Relaxed structures from a DFT study of these cases:
- bis(ethylbenzene)molybdenum adsorbed on a full inhibitor layer of bis(dimethylamino)dimethylsilane (bound by SiMe2(NMe2)2 + H* → SiC4H12N* + C2H7N; 1.8 per nm²) on amorphous Al2O3 with 7.2 OH per nm²
- the reaction [C4H12NSi]* + Mo(PhEt)2 → [C4H12NSi]Mo(PhEt)* + PhEt (Mo(PhEt)2 = bis(ethylbenzene)molybdenum) at a full inhibitor layer of bis(dimethylamino)dimethylsilane (bound by SiMe2(NMe2)2 + H* → SiC4H12N* + C2H7N; 1.8 per nm²) on amorphous Al2O3 with 7.2 OH per nm²
- the reaction O-H* + Mo(PhEt)2 → O-Mo(PhEt)(PhEt·H)* (Mo(PhEt)2 = bis(ethylbenzene)molybdenum) at a full inhibitor layer of bis(dimethylamino)dimethylsilane (bound by SiMe2(NMe2)2 + H* → SiC4H12N* + C2H7N; 1.8 per nm²) on amorphous Al2O3 with 7.2 OH per nm²
- bis(ethylbenzene)molybdenum adsorbed on a full inhibitor layer of bis(dimethylamino)dimethylsilane (bound by SiMe2(NMe2)2 + H* → SiC4H12N* + C2H7N; 1.8 per nm²), less one molecule per cell, on amorphous Al2O3 with 7.2 OH per nm²
- the reaction O-H* + Mo(PhEt)2 → O-Mo(PhEt)(PhEt·H)* (Mo(PhEt)2 = bis(ethylbenzene)molybdenum) at a full inhibitor layer of bis(dimethylamino)dimethylsilane (bound by SiMe2(NMe2)2 + H* → SiC4H12N* + C2H7N; 1.8 per nm²), less one molecule per cell, on amorphous Al2O3 with 7.2 OH per nm²
- the reaction [C4H12NSi]* + Mo(PhEt)2 → [C4H12NSi]Mo(PhEt)* + PhEt (Mo(PhEt)2 = bis(ethylbenzene)molybdenum) at a full inhibitor layer of bis(dimethylamino)dimethylsilane (bound by SiMe2(NMe2)2 + H* → SiC4H12N* + C2H7N; 1.8 per nm²), less one molecule per cell, on amorphous Al2O3 with 7.2 OH per nm²

They can include metastable forms and reference structures, such as a clean host or a free molecule. Learned potentials proposed many of the starting structures, and made any amorphous part.

A slab (Al36C24H56MoN2O61Si2), relaxed in r2SCAN+rVV10 with the first 52 atoms held:
182
Lattice="10.3634 0 0 -0.0736 10.699 0 0 0 35" pbc="T T F"
H 0.559 4.656 6
H 9.607 0.713 6.199
H 5.632 10.403 6.731
O 0.467 5.129 6.829
O 9.748 10.666 6.761
H 9.216 6.821 7.071
O 5.081 10.394 7.52
H 5.85 3.325 7.611
H 1.074 0.032 7.696
O 8.667 6.339 7.703
O 9.895 2.857 7.856
O 7.309 9.059 7.923
O 7.394 1.112 8.008
O 5.21 2.731 8.013
O 2.407 3.369 8.13
Al 9.449 4.684 8.081
Al 1.776 5.05 8.104
O 2.843 6.349 8.106
Al 8.641 10.293 8.097
O 1.708 0.529 8.281
Al 1.059 2.227 8.485
Al 5.694 1.061 8.626
O 7.882 4.029 8.639
O 9.609 8.793 8.656
Al 8.473 2.212 8.85
Al 5.698 9.097 8.78
Al 8.071 7.672 8.858
O 3.776 9.044 9.201
Al 3.864 3.176 9.336
O 0.419 4.942 9.326
O 9.387 0.712 9.424
Al 3.141 7.388 9.432
O 4.031 1.361 9.509
O 6.329 7.542 9.528
Al 2.936 10.63 9.5
O 5.972 10.427 9.972
Al 6.879 4.149 10.114
O 0.801 2.328 10.245
O 5.134 4.168 10.174
Al 10.305 8.272 10.16
O 1.593 7.613 10.329
O 9.011 7.104 10.36
O 7.605 2.534 10.503
O 2.728 4.054 10.619
Al 0.226 0.58 10.739
O 4.096 6.629 10.674
Al 0.954 4.024 10.781
O 1.936 10.629 10.955
O 7.274 5.504 11.122
Al 5.875 6.843 11.183
O 9.971 9.604 11.252
Al 4.009 4.947 11.604
Al 5.879 10.124 11.645
Al 8.893 5.925 11.702
O 10.047 4.538 11.947
Al 8.016 1.814 12.084
Al 1.989 7.268 12.079
O 9.737 1.315 12.23
O 6.368 8.458 12.213
O 4.387 10.535 12.521
O 6.884 0.555 12.578
O 2.469 5.645 12.551
O 5.244 5.96 12.605
O 4.532 3.545 12.733
O 0.269 7.417 12.661
Al 2.541 10.4 12.694
Al 10.097 9.121 12.897
O 2.712 8.551 13.06
O 7.649 3.133 13.164
O 2.327 1.407 13.35
O 8.611 5.905 13.518
O 0.848 10.239 13.565
Al 0.376 1.221 13.746
Al 6.023 3.346 13.744
Al 3.517 2.58 13.811
Al 9.654 4.319 13.818
Al 7.078 8.531 13.893
O 8.825 8.597 13.955
Al 5.366 0.233 14.053
O 0.35 2.93 14.297
Al 2.266 5.349 14.297
Al 5.144 6.158 14.299
Al 9.965 7.018 14.444
O 5.102 1.918 14.495
O 0.543 5.49 14.527
H 1.27 3.259 14.62
O 2.687 3.751 14.774
O 3.507 6.573 14.799
O 6.493 7.162 14.817
O 6.671 10.037 14.816
O 6.049 4.728 14.876
Al 2.864 8.31 14.93
O 3.934 9.916 14.937
O 9.384 1.021 15.037
Al 7.646 5.623 15.099
O 1.003 8.024 15.171
O 8.612 4.094 15.355
Al 8.065 10.686 15.748
O 8.871 6.721 15.942
H 3.988 10.009 15.904
Al 9.113 2.552 16.081
H 0.875 8.183 16.114
H 8.59 7.575 16.334
H 0.998 0.387 16.676
H 2.767 2.22 16.668
O 3.054 8.376 16.706
O 7.705 1.455 16.784
H 6.164 3.605 16.849
O 8.53 9.352 16.765
H 3.427 5.142 16.89
H 4.813 0.763 16.961
H 1.737 5.578 17.126
H 5.7 9.979 17.267
O 10.115 2.864 17.418
H 9.123 9.523 17.5
C 1.63 0.444 17.566
C 2.447 1.74 17.586
C 2.738 5.639 17.573
H 2.223 10.268 17.589
C 5.411 0.22 17.696
C 6.133 3.945 17.881
H 5.67 7.34 17.851
H 0.579 8.561 17.92
H 6.841 4.785 17.992
Si 3.216 7.407 17.99
H 5.128 4.345 18.063
Si 6.834 1.293 18.224
H 2.712 5.029 18.481
H 4.677 10.676 18.529
H 0.292 6.983 18.686
C 4.954 7.43 18.675
C 0.773 0.471 18.845
C 3.135 1.99 18.809
H 3.97 2.673 18.836
N 6.451 2.868 18.789
C 0.719 7.986 18.841
Mo 0.975 2.55 18.854
H 10.124 10.634 18.871
H 0.277 5.041 19.047
N 2.119 7.99 19.212
H 5.176 8.363 19.197
H 7.946 10.104 19.289
H 5.141 6.602 19.364
C 7.719 0.408 19.599
H 0.116 8.475 19.613
H 8.541 3.878 19.762
C 0.293 4.312 19.855
H 8.587 0.956 19.97
C 2.695 1.377 20.006
C 1.479 0.668 20.083
C 6.13 3.185 20.166
H 5.055 3.379 20.3
H 7.021 0.269 20.43
C 9.423 3.817 20.385
H 2.4 4.592 20.383
H 6.658 4.087 20.499
C 2.312 7.6 20.596
C 1.473 4.104 20.658
H 6.409 2.37 20.833
H 1.869 6.623 20.832
H 3.377 7.559 20.832
H 3.199 1.641 20.928
H 0.408 9.862 21.189
H 1.855 8.33 21.271
C 0.895 0.159 21.379
H 0.039 0.779 21.666
C 9.361 3.291 21.653
H 8.411 2.93 22.034
C 1.358 3.653 22.003
H 2.686 10.211 22.286
H 3.426 3.263 22.377
C 1.866 0.083 22.547
C 0.134 3.254 22.493
H 3.193 5.743 22.469
H 2.185 1.075 22.865
C 2.566 3.702 22.895
C 2.927 5.126 23.327
H 1.319 10.298 23.404
H 0.046 2.9 23.514
H 2.384 3.094 23.785
H 2.083 5.601 23.831
H 3.776 5.118 24.013

A slab (Al36C16H46MoN2O61Si2), relaxed in r2SCAN+rVV10 with the first 52 atoms held:
164
Lattice="10.3634 0 0 -0.0736 10.699 0 0 0 35" pbc="T T F"
H 0.559 4.656 6
H 9.607 0.713 6.199
H 5.632 10.403 6.731
O 0.467 5.129 6.829
O 9.748 10.666 6.761
H 9.216 6.821 7.071
O 5.081 10.394 7.52
H 5.85 3.325 7.611
H 1.074 0.032 7.696
O 8.667 6.339 7.703
O 9.895 2.857 7.856
O 7.309 9.059 7.923
O 7.394 1.112 8.008
O 5.21 2.731 8.013
O 2.407 3.369 8.13
Al 9.449 4.684 8.081
Al 1.776 5.05 8.104
O 2.843 6.349 8.106
Al 8.641 10.293 8.097
O 1.708 0.529 8.281
Al 1.059 2.227 8.485
Al 5.694 1.061 8.626
O 7.882 4.029 8.639
O 9.609 8.793 8.656
Al 8.473 2.212 8.85
Al 5.698 9.097 8.78
Al 8.071 7.672 8.858
O 3.776 9.044 9.201
Al 3.864 3.176 9.336
O 0.419 4.942 9.326
O 9.387 0.712 9.424
Al 3.141 7.388 9.432
O 4.031 1.361 9.509
O 6.329 7.542 9.528
Al 2.936 10.63 9.5
O 5.972 10.427 9.972
Al 6.879 4.149 10.114
O 0.801 2.328 10.245
O 5.134 4.168 10.174
Al 10.305 8.272 10.16
O 1.593 7.613 10.329
O 9.011 7.104 10.36
O 7.605 2.534 10.503
O 2.728 4.054 10.619
Al 0.226 0.58 10.739
O 4.096 6.629 10.674
Al 0.954 4.024 10.781
O 1.936 10.629 10.955
O 7.274 5.504 11.122
Al 5.875 6.843 11.183
O 9.971 9.604 11.252
Al 4.009 4.947 11.604
Al 5.885 10.112 11.635
Al 8.892 5.934 11.704
O 10.055 4.548 11.954
Al 8.009 1.816 12.088
Al 1.988 7.262 12.081
O 9.736 1.322 12.214
O 6.38 8.45 12.2
O 4.386 10.539 12.475
O 6.877 0.552 12.576
O 2.475 5.644 12.57
O 5.237 5.975 12.619
O 0.267 7.418 12.662
Al 2.555 10.398 12.69
O 4.51 3.573 12.764
Al 10.1 9.122 12.898
O 2.726 8.534 13.057
O 7.624 3.119 13.177
O 2.31 1.426 13.326
O 8.616 5.924 13.518
O 0.872 10.23 13.545
Al 0.389 1.211 13.715
Al 3.494 2.59 13.828
Al 6.008 3.346 13.776
Al 9.679 4.359 13.814
Al 7.072 8.516 13.885
Al 5.369 0.248 14.007
O 8.825 8.615 13.97
O 0.316 2.92 14.322
Al 2.276 5.35 14.318
Al 5.136 6.153 14.322
O 5.077 1.917 14.484
O 0.555 5.513 14.542
Al 9.964 7.037 14.461
H 1.25 3.248 14.649
O 2.642 3.738 14.813
O 6.495 7.155 14.816
O 6.632 10.012 14.787
O 9.386 0.942 14.944
O 6.047 4.725 14.906
O 3.496 6.572 14.864
Al 2.864 8.331 14.925
O 3.908 9.981 14.857
Al 7.642 5.626 15.106
O 0.995 8.051 15.183
O 8.647 4.125 15.336
Al 8.033 10.674 15.689
H 3.933 10.062 15.826
Al 9.115 2.507 15.901
O 8.866 6.735 15.947
H 0.752 8.493 16.005
H 8.576 7.58 16.351
O 7.607 1.528 16.517
O 3.12 8.567 16.664
H 4.538 1.081 16.837
O 8.482 9.393 16.78
H 0.646 10.217 17.068
H 2.32 0.239 17.311
O 10.114 2.578 17.304
H 4.867 4.763 17.269
H 0.351 3.317 17.411
H 5.245 10.387 17.647
C 5.101 0.757 17.715
H 4.188 3.186 17.67
H 8.799 9.614 17.657
H 7.236 5.239 17.783
H 1.015 6.546 17.786
C 1.364 10.567 17.83
Si 6.666 1.753 17.909
H 2.619 5.819 17.892
C 4.904 3.94 17.995
N 6.245 3.399 18.088
Si 2.822 8.23 18.207
C 1.96 6.572 18.338
H 0.971 0.705 18.352
H 5.216 8.058 18.41
H 8.221 3.977 18.537
C 7.213 4.394 18.494
H 4.487 0.984 18.629
H 10.215 8.501 18.83
N 1.729 9.516 18.791
H 4.57 4.332 18.966
H 8.787 1.425 19.118
C 4.429 8.166 19.167
H 7.694 0.04 19.347
C 7.748 1.132 19.291
H 1.76 6.265 19.367
H 6.965 4.822 19.475
C 0.522 9.068 19.497
H 4.475 7.293 19.825
H 4.816 9.006 19.842
H -0.016 9.932 19.886
Mo 3.453 10.421 20.064
H 7.437 1.515 20.264
H 0.788 8.427 20.337
H 2.789 2.622 20.545
H 0.447 1.636 20.6
H 5.243 2.121 20.641
C 3.136 1.698 20.998
C 4.537 1.418 21.074
C 2.187 0.773 21.507
C 0.732 1.151 21.541
H 0.115 0.254 21.642
H 6.063 0.012 21.724
C 5.002 0.227 21.679
C 3.977 9.964 22.128
C 2.576 10.241 22.068
H 1.86 9.512 22.435
H 4.318 9.013 22.523
H 0.986 3.021 22.619
C 0.425 2.089 22.711
H 9.725 2.33 22.754
H 0.708 1.626 23.658

A slab (Al36C20H45MoNO61Si), relaxed in r2SCAN+rVV10 with the first 52 atoms held:
165
Lattice="10.3634 0 0 -0.0736 10.699 0 0 0 30" pbc="T T F"
H 0.559 4.656 6
H 9.607 0.713 6.199
H 5.632 10.403 6.731
O 0.467 5.129 6.829
O 9.748 10.666 6.761
H 9.216 6.821 7.071
O 5.081 10.394 7.52
H 5.85 3.325 7.611
H 1.074 0.032 7.696
O 8.667 6.339 7.703
O 9.895 2.857 7.856
O 7.309 9.059 7.923
O 7.394 1.112 8.008
O 5.21 2.731 8.013
O 2.407 3.369 8.13
Al 9.449 4.684 8.081
Al 1.776 5.05 8.104
O 2.843 6.349 8.106
Al 8.641 10.293 8.097
O 1.708 0.529 8.281
Al 1.059 2.227 8.485
Al 5.694 1.061 8.626
O 7.882 4.029 8.639
O 9.609 8.793 8.656
Al 8.473 2.212 8.85
Al 5.698 9.097 8.78
Al 8.071 7.672 8.858
O 3.776 9.044 9.201
Al 3.864 3.176 9.336
O 0.419 4.942 9.326
O 9.387 0.712 9.424
Al 3.141 7.388 9.432
O 4.031 1.361 9.509
O 6.329 7.542 9.528
Al 2.936 10.63 9.5
O 5.972 10.427 9.972
Al 6.879 4.149 10.114
O 0.801 2.328 10.245
O 5.134 4.168 10.174
Al 10.305 8.272 10.16
O 1.593 7.613 10.329
O 9.011 7.104 10.36
O 7.605 2.534 10.503
O 2.728 4.054 10.619
Al 0.226 0.58 10.739
O 4.096 6.629 10.674
Al 0.954 4.024 10.781
O 1.936 10.629 10.955
O 7.274 5.504 11.122
Al 5.875 6.843 11.183
O 9.971 9.604 11.252
Al 4.009 4.947 11.604
Al 5.881 10.125 11.646
Al 8.892 5.935 11.697
O 10.051 4.546 11.946
Al 8.013 1.815 12.088
Al 1.993 7.265 12.086
O 9.742 1.328 12.207
O 6.362 8.453 12.196
O 4.385 10.526 12.528
O 6.889 0.551 12.575
O 2.477 5.644 12.57
O 5.234 5.967 12.619
O 0.269 7.413 12.652
Al 2.547 10.388 12.687
O 4.513 3.563 12.775
Al 10.098 9.115 12.892
O 2.725 8.532 13.082
O 7.63 3.116 13.187
O 2.315 1.417 13.338
O 8.607 5.918 13.504
O 0.876 10.224 13.524
Al 0.402 1.204 13.701
Al 3.492 2.587 13.84
Al 6.01 3.329 13.791
Al 9.666 4.361 13.798
Al 7.062 8.519 13.877
O 8.81 8.598 13.929
Al 5.338 0.223 14.07
O 0.304 2.92 14.304
Al 2.266 5.35 14.316
Al 5.125 6.148 14.322
Al 9.951 7.037 14.443
O 5.065 1.905 14.511
O 0.544 5.512 14.529
H 1.236 3.249 14.644
O 2.625 3.736 14.812
O 6.486 7.151 14.8
O 6.631 10.009 14.802
O 9.426 0.915 14.928
O 6.04 4.718 14.917
O 3.486 6.57 14.873
Al 2.819 8.324 14.965
O 3.911 9.933 14.964
Al 7.637 5.627 15.09
O 0.947 8.068 15.181
O 8.654 4.132 15.34
Al 8.065 10.66 15.675
Al 9.187 2.508 15.853
O 8.851 6.737 15.931
H 3.94 10.018 15.932
H 0.703 8.383 16.078
H 8.533 7.595 16.295
O 7.688 1.551 16.442
O 2.993 8.486 16.744
O 8.48 9.356 16.734
H 0.866 5.96 17.137
H 9.375 9.29 17.101
H 4.553 1.384 17.154
O 10.273 2.588 17.195
H 7.202 1.703 17.278
H 0.398 3.407 17.302
H 2.567 5.527 17.38
H 5.238 4.681 17.542
H 1.567 10.606 17.547
H 5.58 7.156 17.585
H 6.252 10.365 17.698
H 7.665 3.801 17.797
C 1.726 6.085 17.801
H 7.138 6.336 17.811
Si 2.198 7.883 18.012
H 2.068 1.982 18.136
N 0.667 8.793 18.118
H 0.026 0.094 18.237
C 4.704 1.051 18.179
H 3.151 3.336 18.263
C 6.15 6.505 18.252
C 0.889 10.232 18.316
C 5.73 0.117 18.483
C 5.435 5.175 18.501
C 2.736 2.498 18.832
C 7.401 3.618 18.835
H 1.481 5.629 18.763
H 9.869 7.225 18.924
H 4.464 5.35 18.972
C 10.11 8.267 19.137
H 9.175 8.835 19.129
C 3.86 1.564 19.2
H 9.094 2.323 19.181
H 6.32 7.043 19.188
H 1.33 10.458 19.299
C 6.251 4.258 19.369
C 8.226 2.789 19.632
H 1.083 3.628 19.636
H 4.102 7.614 19.573
C 3.141 8.128 19.596
Mo 6.049 2.009 19.772
H 3.348 9.184 19.773
C 5.882 10.413 19.816
C 1.906 3.012 19.998
H 6.676 9.71 20.04
H 0.168 8.334 20.15
C 4.1 1.146 20.536
H 2.578 7.742 20.451
H 1.46 2.189 20.561
H 2.503 3.613 20.691
C 5.959 4.068 20.742
C 5.147 0.238 20.849
C 7.896 2.575 20.988
H 5.082 4.543 21.17
H 3.493 1.541 21.339
C 6.766 3.226 21.545
H 8.506 1.923 21.602
H 5.24 10.643 21.878
H 6.499 3.055 22.582

A slab (Al36C20H45MoNO61Si), relaxed in r2SCAN+rVV10 with the first 52 atoms held:
165
Lattice="10.3634 0 0 -0.0736 10.699 0 0 0 30" pbc="T T F"
H 0.559 4.656 6
H 9.607 0.713 6.199
H 5.632 10.403 6.731
O 0.467 5.129 6.829
O 9.748 10.666 6.761
H 9.216 6.821 7.071
O 5.081 10.394 7.52
H 5.85 3.325 7.611
H 1.074 0.032 7.696
O 8.667 6.339 7.703
O 9.895 2.857 7.856
O 7.309 9.059 7.923
O 7.394 1.112 8.008
O 5.21 2.731 8.013
O 2.407 3.369 8.13
Al 9.449 4.684 8.081
Al 1.776 5.05 8.104
O 2.843 6.349 8.106
Al 8.641 10.293 8.097
O 1.708 0.529 8.281
Al 1.059 2.227 8.485
Al 5.694 1.061 8.626
O 7.882 4.029 8.639
O 9.609 8.793 8.656
Al 8.473 2.212 8.85
Al 5.698 9.097 8.78
Al 8.071 7.672 8.858
O 3.776 9.044 9.201
Al 3.864 3.176 9.336
O 0.419 4.942 9.326
O 9.387 0.712 9.424
Al 3.141 7.388 9.432
O 4.031 1.361 9.509
O 6.329 7.542 9.528
Al 2.936 10.63 9.5
O 5.972 10.427 9.972
Al 6.879 4.149 10.114
O 0.801 2.328 10.245
O 5.134 4.168 10.174
Al 10.305 8.272 10.16
O 1.593 7.613 10.329
O 9.011 7.104 10.36
O 7.605 2.534 10.503
O 2.728 4.054 10.619
Al 0.226 0.58 10.739
O 4.096 6.629 10.674
Al 0.954 4.024 10.781
O 1.936 10.629 10.955
O 7.274 5.504 11.122
Al 5.875 6.843 11.183
O 9.971 9.604 11.252
Al 4.009 4.947 11.604
Al 5.881 10.12 11.643
Al 8.892 5.937 11.7
O 10.051 4.546 11.948
Al 8.011 1.815 12.089
Al 1.988 7.262 12.083
O 9.74 1.326 12.211
O 6.365 8.453 12.203
O 4.383 10.528 12.513
O 6.882 0.553 12.577
O 2.474 5.643 12.567
O 5.236 5.968 12.619
O 0.265 7.411 12.652
Al 2.547 10.389 12.686
O 4.511 3.566 12.774
Al 10.096 9.114 12.893
O 2.721 8.531 13.072
O 7.628 3.119 13.185
O 2.311 1.417 13.335
O 8.607 5.919 13.509
O 0.876 10.222 13.525
Al 0.4 1.2 13.706
Al 3.491 2.586 13.835
Al 6.009 3.332 13.789
Al 9.668 4.361 13.8
Al 7.063 8.522 13.889
O 8.812 8.596 13.937
Al 5.345 0.227 14.051
O 0.303 2.917 14.316
Al 2.265 5.351 14.313
Al 5.127 6.152 14.321
O 5.066 1.906 14.503
O 0.544 5.512 14.53
Al 9.949 7.038 14.452
H 1.244 3.249 14.644
O 2.619 3.734 14.806
O 6.487 7.151 14.81
O 6.632 10.018 14.806
O 9.43 0.913 14.941
O 6.041 4.72 14.917
O 3.486 6.57 14.865
Al 2.82 8.327 14.949
O 3.911 9.938 14.935
Al 7.64 5.624 15.093
O 0.949 8.061 15.184
O 8.661 4.134 15.342
Al 8.054 10.68 15.689
Al 9.215 2.516 15.858
O 8.847 6.734 15.943
H 3.939 10.02 15.905
H 0.723 8.356 16.094
H 8.526 7.585 16.316
O 7.692 1.586 16.436
O 3.003 8.504 16.719
O 8.467 9.385 16.761
H 4.819 1.154 16.86
H 1.037 5.876 17.115
H 9.367 9.321 17.112
H 7.139 1.82 17.205
O 10.281 2.576 17.218
H 0.463 3.357 17.326
H 2.751 5.513 17.38
H 5.618 4.805 17.466
H 1.537 10.583 17.739
C 1.883 6.037 17.792
C 4.769 1.032 17.937
H 7.888 3.819 17.881
Si 2.268 7.859 18
H 2.862 2.069 18.121
N 0.698 8.691 18.144
H 6.572 10.62 18.107
C 0.851 10.122 18.45
H 10.257 10.647 18.374
C 5.917 4.528 18.472
C 5.818 0.38 18.64
C 3.668 1.571 18.649
C 7.182 3.928 18.698
H 1.639 5.567 18.749
H 9.923 7.034 18.789
C 10.132 8.061 19.09
H 9.183 8.602 19.104
H 9.193 2.268 19.384
H 10.013 4.611 19.437
H 4.05 5.153 19.387
H 4.238 7.608 19.443
Mo 5.561 2.506 19.496
C 3.286 8.137 19.53
H 1.242 10.292 19.463
C 5.029 4.723 19.554
H 3.515 9.196 19.665
H 6.668 8.38 19.778
C 7.575 3.509 19.999
C 5.814 0.294 20.053
C 3.633 1.454 20.059
H 0.16 8.054 20.119
C 8.935 2.916 20.226
C 10.004 4.002 20.343
H 7.809 10.565 20.264
H 2.787 7.774 20.432
H 0.635 3.565 20.461
H 2.801 1.873 20.613
C 4.704 0.836 20.756
C 6.711 8.783 20.793
C 6.871 10.304 20.765
C 5.409 4.316 20.855
H 8.914 2.303 21.132
C 6.675 3.717 21.073
H 9.813 4.664 21.191
H 7.551 8.312 21.307
H 5.79 8.493 21.303
H 4.72 4.442 21.683
H 4.681 0.781 21.839
H 6.939 10.693 21.786
H 6.951 3.387 22.07

A slab (Al36C20H45MoNO61Si), relaxed in r2SCAN+rVV10 with the first 52 atoms held:
165
Lattice="10.3634 0 0 -0.0736 10.699 0 0 0 30" pbc="T T F"
H 0.559 4.656 6
H 9.607 0.713 6.199
H 5.632 10.403 6.731
O 0.467 5.129 6.829
O 9.748 10.666 6.761
H 9.216 6.821 7.071
O 5.081 10.394 7.52
H 5.85 3.325 7.611
H 1.074 0.032 7.696
O 8.667 6.339 7.703
O 9.895 2.857 7.856
O 7.309 9.059 7.923
O 7.394 1.112 8.008
O 5.21 2.731 8.013
O 2.407 3.369 8.13
Al 9.449 4.684 8.081
Al 1.776 5.05 8.104
O 2.843 6.349 8.106
Al 8.641 10.293 8.097
O 1.708 0.529 8.281
Al 1.059 2.227 8.485
Al 5.694 1.061 8.626
O 7.882 4.029 8.639
O 9.609 8.793 8.656
Al 8.473 2.212 8.85
Al 5.698 9.097 8.78
Al 8.071 7.672 8.858
O 3.776 9.044 9.201
Al 3.864 3.176 9.336
O 0.419 4.942 9.326
O 9.387 0.712 9.424
Al 3.141 7.388 9.432
O 4.031 1.361 9.509
O 6.329 7.542 9.528
Al 2.936 10.63 9.5
O 5.972 10.427 9.972
Al 6.879 4.149 10.114
O 0.801 2.328 10.245
O 5.134 4.168 10.174
Al 10.305 8.272 10.16
O 1.593 7.613 10.329
O 9.011 7.104 10.36
O 7.605 2.534 10.503
O 2.728 4.054 10.619
Al 0.226 0.58 10.739
O 4.096 6.629 10.674
Al 0.954 4.024 10.781
O 1.936 10.629 10.955
O 7.274 5.504 11.122
Al 5.875 6.843 11.183
O 9.971 9.604 11.252
Al 4.009 4.947 11.604
Al 5.881 10.12 11.645
Al 8.892 5.935 11.697
O 10.053 4.547 11.946
Al 8.012 1.812 12.087
Al 1.993 7.265 12.087
O 9.741 1.325 12.211
O 6.363 8.452 12.202
O 4.384 10.522 12.521
O 6.887 0.549 12.576
O 2.477 5.643 12.569
O 5.235 5.968 12.618
O 0.27 7.414 12.654
Al 2.546 10.387 12.689
O 4.511 3.564 12.767
Al 10.096 9.115 12.892
O 2.723 8.531 13.084
O 7.632 3.118 13.18
O 2.313 1.415 13.337
O 8.609 5.918 13.504
O 0.873 10.223 13.528
Al 0.397 1.202 13.709
Al 3.491 2.586 13.831
Al 6.011 3.333 13.777
Al 9.668 4.36 13.798
Al 7.064 8.522 13.886
O 8.812 8.595 13.931
Al 5.342 0.222 14.058
O 0.306 2.919 14.308
Al 2.267 5.349 14.314
Al 5.125 6.149 14.322
Al 9.954 7.038 14.446
O 5.071 1.906 14.491
O 0.546 5.512 14.53
H 1.24 3.246 14.646
O 2.629 3.734 14.809
O 6.485 7.152 14.807
O 6.631 10.015 14.809
O 9.423 0.919 14.946
O 6.044 4.718 14.906
O 3.486 6.567 14.872
Al 2.825 8.322 14.968
O 3.906 9.941 14.957
Al 7.639 5.626 15.085
O 0.953 8.068 15.188
O 8.656 4.132 15.338
Al 8.055 10.67 15.699
Al 9.195 2.515 15.868
O 8.85 6.736 15.931
H 3.931 10.043 15.924
H 0.704 8.389 16.082
H 8.532 7.595 16.294
O 7.694 1.563 16.467
H 4.911 1.509 16.729
O 3.02 8.473 16.746
O 8.477 9.359 16.743
H 0.892 5.991 17.101
H 9.373 9.295 17.109
O 10.281 2.61 17.209
H 7.153 1.775 17.255
H 0.384 3.439 17.334
H 1.559 10.643 17.341
H 5.613 5.334 17.358
H 2.554 5.518 17.501
H 7.728 4.039 17.73
C 4.712 1.383 17.788
H 3.271 3.002 17.824
C 1.697 6.114 17.832
H 6.012 7.765 17.755
Si 2.205 7.909 18.017
H 7.489 6.873 18.138
N 0.699 8.861 18.091
H 6.035 10.423 18.072
H 0.084 0.17 18.154
C 0.95 10.309 18.182
C 3.783 2.248 18.415
C 5.674 5.707 18.386
C 6.448 7.025 18.43
C 5.401 0.399 18.545
C 7.381 3.87 18.746
H 4.643 5.864 18.715
H 1.351 5.693 18.781
H 8.839 2.322 19.135
H 9.944 7.371 19.086
H 1.47 10.589 19.108
C 6.307 4.649 19.244
C 10.18 8.431 19.187
H 9.239 8.987 19.16
H 6.456 7.44 19.441
H 0.772 2.311 19.469
Mo 5.761 2.442 19.542
H 4.189 7.921 19.507
C 8.021 2.896 19.552
C 3.13 8.153 19.619
C 3.526 2.149 19.809
C 5.151 0.288 19.934
H 2.545 4.025 19.954
H 3.067 9.189 19.957
H 0.275 8.599 20.173
H 2.724 7.513 20.408
C 1.121 2.494 20.487
C 2.539 3.064 20.477
H 5.6 10.242 20.521
C 4.209 1.149 20.554
C 5.898 4.447 20.587
C 7.593 2.694 20.884
H 1.086 1.547 21.033
H 0.425 3.186 20.964
H 5.064 5.021 20.979
C 6.534 3.478 21.404
H 8.07 1.944 21.503
H 2.872 3.261 21.502
H 4.039 1.078 21.623
H 6.186 3.314 22.417
